Relaxed point defects in Ta2O5 (C2/m)

Each is one defect in a periodic cell, named by the atoms that it adds and removes. Nearby atoms may have rearranged, and its site needn't be the most stable one. Unless it was free, the lattice is the bulk crystal's, which may come from another functional.

Zr in place of one Ta atom (O120Ta47Zr, charge +1), loosely relaxed in r2SCAN:
168
Lattice="0 11.4236 0 -14.334 5.7118 0.0617 4.2369 5.7118 14.4404" pbc="T T T"
O -5.874 7.626 0.031
O -1.855 7.777 0.043
O -12.484 5.598 0.079
O -8.377 5.723 0.068
O -12.447 9.422 0.065
O -8.425 9.532 0.07
O -12.425 13.233 0.06
O -8.377 13.354 0.062
Ta -5.728 3.834 1.903
O -3.93 3.827 1.927
Ta -1.865 3.91 1.864
Ta -8.541 5.719 1.948
Ta -1.78 7.639 1.914
Ta -5.651 7.676 1.912
O -4.039 11.205 1.95
Ta -5.838 11.405 1.886
Zr -2.063 11.621 1.893
O -10.382 5.733 2.012
O -3.856 7.987 1.962
Ta -12.473 9.36 1.974
Ta -8.606 9.455 1.964
Ta -12.37 13.121 1.963
Ta -8.53 13.33 1.96
Ta -12.36 16.933 1.974
O 0.007 4.05 2.105
O -6.204 5.748 2.05
O -2.156 5.85 2.069
O 0.068 7.34 2.119
O -12.697 7.445 2.126
O -7.973 7.599 2.089
O -10.393 9.2 2.053
O -6.338 9.505 2.068
O -12.063 11.272 2.136
O -8.061 11.403 2.082
O -10.318 13.305 2.061
O -6.257 13.33 2.056
O -12.226 15.084 2.146
O -7.993 15.258 2.091
O -1.133 9.718 2.186
O -0.132 10.834 2.199
O -1.869 2.075 2.296
O -8.41 5.721 4.014
O -5.674 7.612 4.009
O -8.425 9.531 4.022
O -5.755 11.439 4.013
O -8.368 13.344 4.028
O -5.715 15.234 4.011
O -2.157 3.994 4.083
O -2.111 7.782 4.057
O -12.35 9.403 4.08
O -2.267 11.431 4.135
O -12.338 13.24 4.084
O -12.339 17.065 4.068
Ta -1.918 3.869 5.826
Ta -5.792 7.624 5.8
Ta -1.9 7.675 5.823
Ta -8.581 9.525 5.823
Ta -5.811 11.431 5.801
Ta -8.566 13.336 5.822
Ta -5.8 15.242 5.801
Ta -8.579 17.143 5.816
Ta -12.434 9.493 5.863
Ta -1.935 11.461 5.861
Ta -12.415 13.309 5.863
Ta -12.44 17.119 5.859
O -0.04 3.831 5.992
O -6.297 5.722 5.967
O -0.034 7.636 5.995
O -10.37 9.526 6.031
O -6.302 9.522 5.965
O -0.043 11.434 5.958
O -10.359 13.337 6.017
O -6.293 13.338 5.987
O -10.368 17.142 6.018
O -8.025 7.621 6.167
O -8.022 11.429 6.176
O -8.021 15.241 6.175
O -4.005 7.641 6.401
O -12.288 11.413 6.38
O -4.029 11.437 6.432
O -12.288 15.227 6.385
O -4.012 15.256 6.406
O -12.292 19.028 6.39
O -1.967 5.762 6.458
O -1.965 9.544 6.487
O -1.969 13.366 6.451
O -8.148 9.52 8.033
O -8.147 13.33 8.035
O -8.146 17.138 8.028
O 2.166 3.798 8.09
O -6.096 7.628 8.088
O 2.175 7.62 8.09
O -6.107 11.431 8.104
O 2.165 11.425 8.073
O -6.099 15.246 8.097
O -2.091 7.643 8.328
O -2.088 11.451 8.325
O -2.092 15.26 8.318
O 0.245 5.724 8.455
O -3.817 9.545 8.537
O 0.249 9.527 8.471
O -10.076 11.425 8.484
O -3.816 13.349 8.525
O 0.248 13.332 8.474
O -10.077 15.239 8.486
O -3.818 17.158 8.521
O -10.078 19.039 8.493
Ta 2.314 5.709 8.606
Ta 2.316 9.528 8.615
Ta 2.314 13.324 8.633
Ta -1.541 5.738 8.676
Ta -4.309 7.638 8.706
Ta -1.539 9.544 8.694
Ta -8.202 11.42 8.671
Ta -4.319 11.446 8.708
Ta -1.541 13.357 8.686
Ta -8.198 15.229 8.665
Ta -4.31 15.254 8.707
Ta -8.2 19.035 8.664
O 2.229 5.718 10.379
O 2.241 9.601 10.398
O -7.96 11.399 10.419
O 2.25 13.319 10.416
O -7.962 15.201 10.413
O -7.954 19.009 10.411
O -4.382 7.635 10.494
O -1.714 9.545 10.488
O -4.39 11.454 10.501
O -1.714 13.353 10.481
O -4.374 15.248 10.496
O -1.725 17.148 10.471
O 2.137 7.659 12.278
O 2.137 15.264 12.338
O -8.049 20.907 12.349
O -2.087 7.632 12.417
O -10.1 11.422 12.375
O -2.081 11.441 12.432
O 2.158 11.463 12.439
O -8.054 13.287 12.365
O -10.098 15.225 12.377
O -2.088 15.241 12.434
O -8.065 17.098 12.353
O 0.234 17.162 12.438
O -10.095 19.05 12.393
Ta 2.331 5.757 12.505
O -3.833 9.537 12.452
O 0.252 9.552 12.463
Ta 2.348 9.55 12.496
O -3.827 13.339 12.471
O 0.259 13.347 12.451
Ta 2.353 13.379 12.537
O -3.836 17.146 12.454
Ta -1.551 17.15 12.529
Ta -1.538 9.537 12.554
Ta -8.228 11.371 12.61
O -6.148 11.413 12.611
Ta -4.359 11.434 12.599
Ta -1.529 13.341 12.554
Ta -8.21 15.179 12.61
O -6.149 15.221 12.564
Ta -4.358 15.24 12.61
Ta -8.205 18.99 12.605
O -6.142 19.024 12.58
Ta -4.351 19.051 12.608
O 2.359 9.513 14.441
O -1.736 17.149 14.448
O 2.3 17.261 14.377
O -1.706 9.522 14.46

Zr in place of one Ta atom (O120Ta47Zr, atomic moments summing to 0.9 μB), loosely relaxed in r2SCAN:
168
Lattice="0 11.4236 0 -14.334 5.7118 0.0617 4.2369 5.7118 14.4404" pbc="T T T"
O -8.376 5.713 0.057
O -12.439 9.539 0.053
O -8.393 9.516 0.059
O -12.437 13.311 0.053
O -8.394 13.335 0.059
Ta -5.741 3.802 1.895
O -3.945 3.776 1.913
Ta -1.889 3.832 1.873
Ta -5.742 7.623 1.896
Ta -1.89 7.586 1.872
O -3.945 7.663 1.914
Ta -5.796 11.424 1.89
O -4.017 11.43 1.91
Zr -1.93 11.424 1.917
O -10.329 5.708 2.045
Ta -8.532 5.714 1.953
Ta -12.437 9.547 1.961
O -10.358 9.452 2.049
Ta -8.565 9.51 1.957
Ta -12.435 13.305 1.961
Ta -8.565 13.342 1.957
O -10.358 13.39 2.05
Ta -12.386 17.138 1.956
O 0.016 3.879 2.108
O -6.249 5.713 2.058
O 0.016 7.548 2.108
O -12.305 7.625 2.14
O -8.004 7.612 2.093
O -6.293 9.517 2.061
O -8.066 11.425 2.091
O -6.293 13.332 2.061
O -12.306 15.226 2.139
O -8.003 15.239 2.093
O -2.07 5.711 2.2
O -12.175 11.425 2.164
O 0.089 11.424 2.233
O -1.929 1.983 2.253
O -1.925 9.44 2.254
O -8.383 5.714 4.027
O -5.708 7.617 4.011
O -8.388 9.516 4.026
O -5.742 11.423 4.014
O -8.388 13.334 4.026
O -5.708 15.229 4.011
O -2.165 3.847 4.108
O -2.166 7.576 4.108
O -12.339 9.512 4.082
O -12.339 13.337 4.082
O -12.247 17.136 4.086
O -2.256 11.423 4.156
Ta -1.907 3.813 5.845
Ta -5.79 7.617 5.8
Ta -1.907 7.609 5.844
Ta -8.565 9.519 5.821
Ta -5.796 11.423 5.802
Ta -8.565 13.329 5.821
Ta -5.79 15.23 5.8
Ta -8.556 17.136 5.824
Ta -12.422 9.518 5.862
Ta -1.909 11.423 5.87
O -0.017 11.422 5.948
Ta -12.422 13.33 5.862
Ta -12.409 17.135 5.858
O -0.026 3.807 5.997
O -6.28 5.712 5.977
O -0.026 7.614 5.997
O -10.353 9.519 6.024
O -6.286 9.518 5.979
O -10.353 13.327 6.024
O -6.286 13.328 5.979
O -10.339 17.135 6.052
O -8.009 7.616 6.177
O -8.014 11.424 6.175
O -8.008 15.231 6.177
O -4.006 7.617 6.416
O -12.275 11.423 6.375
O -4.017 11.423 6.435
O -12.271 15.232 6.387
O -4.006 15.228 6.416
O -12.271 19.038 6.387
O -1.96 5.711 6.485
O -1.955 9.514 6.485
O -1.955 13.332 6.486
O -8.137 9.52 8.032
O -8.137 13.328 8.032
O -8.129 17.136 8.038
O 2.177 3.804 8.084
O -6.091 7.618 8.094
O 2.177 7.619 8.083
O -6.097 11.424 8.099
O 2.176 11.423 8.086
O -6.091 15.23 8.094
O -2.087 7.615 8.34
O -2.081 11.423 8.333
O -2.087 15.232 8.339
O 0.251 5.712 8.454
O -3.811 9.521 8.531
O 0.255 9.521 8.465
O -10.066 11.424 8.487
O -3.811 13.327 8.531
O 0.256 13.326 8.465
O -10.066 15.233 8.488
O -3.815 17.135 8.528
O -10.066 19.039 8.488
Ta 2.321 5.711 8.607
Ta 2.324 9.52 8.614
Ta 2.324 13.325 8.614
Ta -1.533 5.711 8.685
Ta -4.304 7.616 8.707
Ta -1.532 9.517 8.686
Ta -8.191 11.424 8.663
Ta -4.309 11.424 8.704
Ta -1.532 13.33 8.686
Ta -8.189 15.231 8.662
Ta -4.304 15.231 8.707
Ta -8.189 19.041 8.663
O 2.225 5.711 10.374
O 2.242 9.531 10.392
O -7.934 11.423 10.407
O 2.243 13.314 10.392
O -7.944 15.225 10.408
O -7.944 19.046 10.408
O -4.379 7.617 10.494
O -1.709 9.52 10.481
O -4.376 11.424 10.495
O -1.709 13.326 10.481
O -4.379 15.231 10.494
O -1.712 17.134 10.479
O 2.147 7.623 12.316
O -10.089 11.423 12.326
O 2.139 11.423 12.341
O 2.147 15.222 12.315
O -8.051 17.136 12.33
O -2.089 7.616 12.416
O -8.053 9.517 12.353
O -3.832 9.52 12.448
O -2.082 11.423 12.42
O -8.053 13.331 12.352
O -3.831 13.327 12.448
O -10.096 15.237 12.373
O -2.089 15.23 12.416
O -3.839 17.135 12.445
O -10.096 19.033 12.374
Ta 2.345 5.71 12.521
Ta -1.541 9.519 12.546
O 0.248 9.519 12.462
Ta 2.345 9.515 12.509
Ta -1.54 13.327 12.546
O 0.248 13.33 12.462
Ta 2.346 13.329 12.508
Ta -1.543 17.135 12.544
O 0.244 17.136 12.46
Ta -8.224 11.425 12.592
O -6.144 11.423 12.578
Ta -4.355 11.424 12.602
Ta -8.212 15.235 12.599
O -6.144 15.23 12.573
Ta -4.354 15.231 12.606
Ta -8.212 19.039 12.599
O -6.144 19.038 12.573
Ta -4.353 19.04 12.606
O 2.352 9.52 14.432
O 2.351 13.324 14.432
O -1.759 17.134 14.443
O 2.379 17.133 14.374
O -1.719 9.517 14.453
O -8.213 11.426 14.491
O -1.718 13.329 14.453

Zr in place of one Ta atom (O240Ta95Zr, charge -1), relaxed in r2SCAN:
336
Lattice="-14.334 -9.5197 0.0617 4.2369 -9.5197 14.4404 -10.0971 3.8079 14.5021" pbc="T T T"
Ta -5.745 -3.807 1.895
O -3.952 -3.81 1.919
Ta -1.891 -0.001 1.887
Ta -12.451 -9.52 1.971
O -10.35 -5.715 2.042
Ta -8.558 -5.713 1.959
O -12.253 -7.614 2.132
O -6.266 -5.706 2.058
O -2.045 -1.906 2.144
O -14.344 -9.52 2.171
O -8.382 -5.711 4.029
O -5.711 -3.791 4.009
O -12.397 -9.521 4.067
O -12.33 -5.716 4.094
O -2.157 -3.808 4.088
O -2.158 0 4.084
Zr -8.605 -9.52 5.813
Ta -5.803 -7.616 5.798
Ta -8.555 -5.708 5.828
Ta -5.787 -3.799 5.797
Ta -1.905 -3.807 5.834
Ta -8.565 -1.902 5.822
Ta -5.796 0.003 5.799
Ta -16.243 -9.519 5.895
Ta -12.411 -9.52 5.852
Ta -12.415 -5.715 5.875
O -10.478 -9.518 6.045
O -10.349 -5.724 6.036
O -6.266 -5.688 5.979
O -0.03 -3.827 5.996
O -6.292 -1.895 5.982
O -14.391 -9.519 6.093
O -14.365 -5.692 6.056
O -7.962 -7.561 6.214
O -8.008 -3.798 6.181
O -12.329 -11.435 6.41
O -12.33 -7.604 6.41
O -4.006 -7.604 6.418
O -12.271 -3.805 6.403
O -4.001 -3.803 6.412
O -4.014 0.001 6.412
O -16.303 -7.609 6.529
O -1.963 -5.712 6.467
O -1.966 -1.909 6.468
O -8.138 -1.898 8.037
O -8.107 -9.52 8.117
O -6.085 -7.597 8.115
O -8.137 -5.694 8.05
O -6.09 -3.796 8.098
O -6.095 0.004 8.096
O -12.152 -13.332 8.166
O -12.188 -9.519 8.19
O -12.152 -5.707 8.165
O -2.077 -7.615 8.325
O -2.083 -3.808 8.327
O -16.423 -9.519 8.39
O -16.421 -5.71 8.387
O -14.081 -11.44 8.543
O -10.067 -11.422 8.491
O -3.805 -9.52 8.524
O -14.082 -7.598 8.543
O -10.067 -7.617 8.491
O -3.804 -5.708 8.528
O 0.257 -5.714 8.467
O -14.077 -3.806 8.528
O -10.068 -3.795 8.507
O -3.812 -1.903 8.525
O -18.149 -7.616 8.586
Ta 2.324 -5.712 8.629
Ta -15.868 -11.423 8.741
Ta -12.008 -11.42 8.685
Ta -8.183 -11.424 8.672
Ta -15.869 -7.614 8.741
Ta -12.009 -7.62 8.685
Ta -8.184 -7.615 8.673
Ta -4.3 -7.614 8.703
Ta -1.531 -5.711 8.679
Ta -12.01 -3.808 8.69
Ta -8.188 -3.803 8.674
Ta -4.303 -3.806 8.705
Ta -8.191 0 8.669
Ta -4.306 0.001 8.705
O -7.945 -11.444 10.421
O -7.945 -7.594 10.421
O -7.94 -3.804 10.419
O -7.943 -0.002 10.413
O -12.101 -15.232 10.47
O -16.05 -11.425 10.536
O -12.094 -11.43 10.466
O -4.371 -11.425 10.492
O -1.707 -9.518 10.472
O -16.052 -7.616 10.535
O -12.093 -7.61 10.465
O -4.371 -7.616 10.493
O -1.706 -5.711 10.474
O -16.042 -3.804 10.534
O -12.1 -3.807 10.469
O -4.382 -3.81 10.492
O -4.385 -0.004 10.491
O -18.716 -5.712 10.555
O -10.1 -15.231 12.363
O -12.188 -13.329 12.423
O -8.059 -13.33 12.363
O -10.1 -11.424 12.362
O -2.083 -11.422 12.41
O -12.187 -9.52 12.418
O -8.059 -9.519 12.353
O -3.83 -9.519 12.443
O -10.102 -7.615 12.363
O -2.084 -7.615 12.411
O 2.146 -7.616 12.36
O -12.188 -5.71 12.424
O -8.06 -5.709 12.364
O -3.83 -5.712 12.444
O -10.102 -3.806 12.362
O -2.085 -3.809 12.411
O -12.188 -1.903 12.423
O -8.06 -1.903 12.357
O -3.831 -1.907 12.441
O -10.1 0 12.361
O -8.061 1.902 12.353
O -14.084 -11.423 12.519
O -16.419 -9.522 12.47
Ta -1.54 -9.519 12.545
O 0.25 -9.519 12.458
O -18.163 -7.62 12.507
O -14.084 -7.616 12.514
O -16.414 -5.711 12.472
Ta -1.54 -5.711 12.546
O 0.25 -5.711 12.463
O -18.161 -3.804 12.506
O -14.083 -3.806 12.518
O -16.418 -1.901 12.47
Ta -11.985 -15.233 12.588
Ta -8.212 -15.233 12.617
Ta -15.875 -11.424 12.605
Ta -11.987 -11.425 12.58
Ta -8.213 -11.425 12.61
O -6.145 -11.424 12.58
Ta -4.352 -11.425 12.605
Ta -15.875 -7.616 12.605
Ta -11.99 -7.615 12.581
Ta -8.215 -7.615 12.61
O -6.146 -7.615 12.58
Ta -4.353 -7.615 12.605
O -20.482 -5.712 12.647
Ta -15.874 -3.806 12.608
Ta -11.989 -3.807 12.588
Ta -8.216 -3.806 12.616
O -6.147 -3.806 12.583
Ta -4.354 -3.807 12.608
Ta -11.986 0.001 12.589
Ta -8.214 0.001 12.617
O -6.147 0.001 12.581
Ta -18.688 -9.52 12.673
Ta -18.686 -5.712 12.693
O -1.718 -13.322 14.446
O -1.722 -9.518 14.446
O 2.351 -9.52 14.439
O -1.72 -5.713 14.447
O -11.969 -15.231 14.505
O -8.226 -15.231 14.501
O -16.052 -11.43 14.506
O -11.97 -11.423 14.499
O -8.225 -11.423 14.497
O -4.141 -11.422 14.493
O -16.044 -7.63 14.504
O -11.973 -7.616 14.499
O -8.227 -7.617 14.497
O -4.142 -7.615 14.493
O -16.043 -3.793 14.505
O -11.971 -3.807 14.504
O -8.229 -3.807 14.502
O -4.143 -3.81 14.495
O -11.968 0 14.505
O -8.227 -0.005 14.501
O -18.479 -9.542 14.556
O -22.58 -5.714 14.552
O -18.452 -5.711 14.552
O -18.477 -1.882 14.555
Ta -1.514 -9.519 16.334
Ta -1.51 -5.712 16.335
O -14.051 -15.23 16.423
Ta -11.981 -15.232 16.39
Ta -8.208 -15.232 16.419
Ta -15.842 -11.425 16.395
O -14.049 -11.425 16.42
Ta -11.982 -11.425 16.384
Ta -8.21 -11.424 16.413
Ta -4.322 -11.425 16.394
O 0.278 -9.519 16.36
Ta -15.845 -7.615 16.395
O -14.051 -7.621 16.423
Ta -11.988 -7.617 16.384
Ta -8.215 -7.616 16.413
Ta -4.325 -7.616 16.394
Ta -15.845 -3.809 16.397
O -14.05 -3.806 16.425
Ta -11.987 -3.808 16.39
Ta -8.214 -3.809 16.418
Ta -4.324 -3.808 16.396
Ta -11.981 0 16.391
Ta -8.208 -0.001 16.419
O -3.774 -13.324 16.531
O -6.113 -11.425 16.479
O -2.033 -11.421 16.497
O -20.447 -9.519 16.545
Ta -18.655 -9.521 16.461
O -3.78 -9.519 16.529
O -6.115 -7.616 16.479
O -2.035 -7.615 16.499
O -20.469 -5.713 16.506
Ta -18.673 -5.713 16.494
O -16.346 -5.712 16.538
O -3.779 -5.713 16.53
O -6.114 -3.809 16.481
O -12.143 -17.134 16.646
O -10.096 -15.23 16.643
O -16.367 -13.331 16.559
O -12.138 -13.327 16.646
O -8.009 -13.325 16.58
O -18.108 -11.43 16.593
O -10.096 -11.425 16.64
O -16.363 -9.526 16.559
O -12.137 -9.521 16.645
O -8.01 -9.519 16.581
O -22.351 -7.62 16.634
O -18.106 -7.629 16.551
O -10.101 -7.617 16.64
O -12.14 -5.713 16.647
O -8.011 -5.714 16.582
O -18.105 -3.796 16.55
O -10.1 -3.81 16.644
O -12.137 -1.905 16.649
O -8.01 -1.908 16.583
O -10.096 -0.004 16.644
O -18.452 -5.711 18.439
O -15.815 -15.234 18.514
O -15.808 -11.439 18.51
O -8.095 -11.424 18.534
O -4.154 -11.421 18.468
O -18.48 -9.525 18.531
O -1.484 -9.515 18.451
O -15.823 -7.625 18.51
O -8.101 -7.616 18.535
O -4.157 -7.617 18.468
O -15.823 -3.798 18.511
O -8.099 -3.808 18.537
O -4.155 -3.814 18.469
O -8.093 0.004 18.535
O -12.256 -15.231 18.59
O -12.253 -11.425 18.589
O -12.259 -7.617 18.589
O -12.259 -3.807 18.592
Ta -15.891 -15.233 20.302
Ta -12.003 -15.231 20.335
Ta -15.884 -11.433 20.298
Ta -12.005 -11.426 20.334
Ta -8.183 -11.425 20.313
Ta -18.652 -9.524 20.33
Ta -15.9 -7.616 20.299
Ta -12.017 -7.618 20.335
Ta -8.193 -7.616 20.313
Ta -4.335 -7.616 20.262
Ta -12.016 -3.806 20.337
Ta -8.191 -3.806 20.316
Ta -4.331 -3.811 20.263
Ta -22.512 -9.517 20.377
O -2.059 -7.615 20.421
O -16.39 -13.336 20.484
O -10.126 -11.426 20.5
O -6.117 -11.42 20.476
O -20.446 -9.507 20.539
O -16.363 -9.544 20.481
O -10.135 -7.617 20.5
O -6.123 -7.615 20.474
O -16.319 -5.712 20.496
O -10.134 -3.808 20.502
O -6.121 -3.812 20.475
O -3.781 -9.517 20.618
O -3.781 -5.715 20.618
O -18.105 -11.434 20.682
O -18.059 -7.671 20.714
O -8.041 -9.52 20.839
O -8.044 -5.713 20.84
O -8.037 -1.907 20.844
O -14.105 -15.229 20.909
O -14.097 -11.432 20.912
O -14.102 -7.631 20.918
O -12.06 -13.326 20.968
O -12.056 -9.523 20.965
O -12.062 -5.713 20.965
O -18.236 -13.333 22.538
O -3.904 -7.616 22.476
O -16.191 -15.234 22.598
O -16.186 -11.436 22.599
O -7.921 -11.422 22.603
O -18.234 -9.538 22.551
O -16.181 -7.634 22.614
O -7.923 -7.617 22.602
O -7.923 -3.81 22.604
O -12.178 -11.424 22.826
O -12.174 -7.617 22.825
O -5.833 -9.517 22.944
O -5.834 -5.715 22.943
O -13.905 -13.329 23.027
O -20.166 -11.436 23.009
O -13.899 -9.524 23.028
O -9.84 -9.521 22.967
O -9.842 -5.714 22.966
Ta -7.776 -9.52 23.13
Ta -7.777 -5.713 23.129
Ta -3.954 -5.713 23.107
Ta -14.403 -15.232 23.212
Ta -11.629 -13.328 23.181
Ta -18.286 -11.428 23.175
Ta -14.4 -11.426 23.207
Ta -11.629 -9.521 23.181
Ta -14.397 -7.619 23.204
Ta -11.63 -5.712 23.18
O -18.039 -15.232 24.913
O -18.038 -11.426 24.92
O -7.864 -9.521 24.909
O -7.868 -5.713 24.907
O -14.478 -11.423 24.993
O -11.801 -9.517 24.975
O -5.864 -5.712 26.792
O -18.158 -13.328 26.857
O -13.925 -9.518 26.941
O -7.951 -7.616 26.861
Ta -11.636 -9.519 27.049
O -9.846 -9.52 26.963
Ta -7.748 -5.712 27.027
Ta -18.309 -15.232 27.114
O -16.243 -11.425 27.084
Ta -14.449 -11.424 27.113
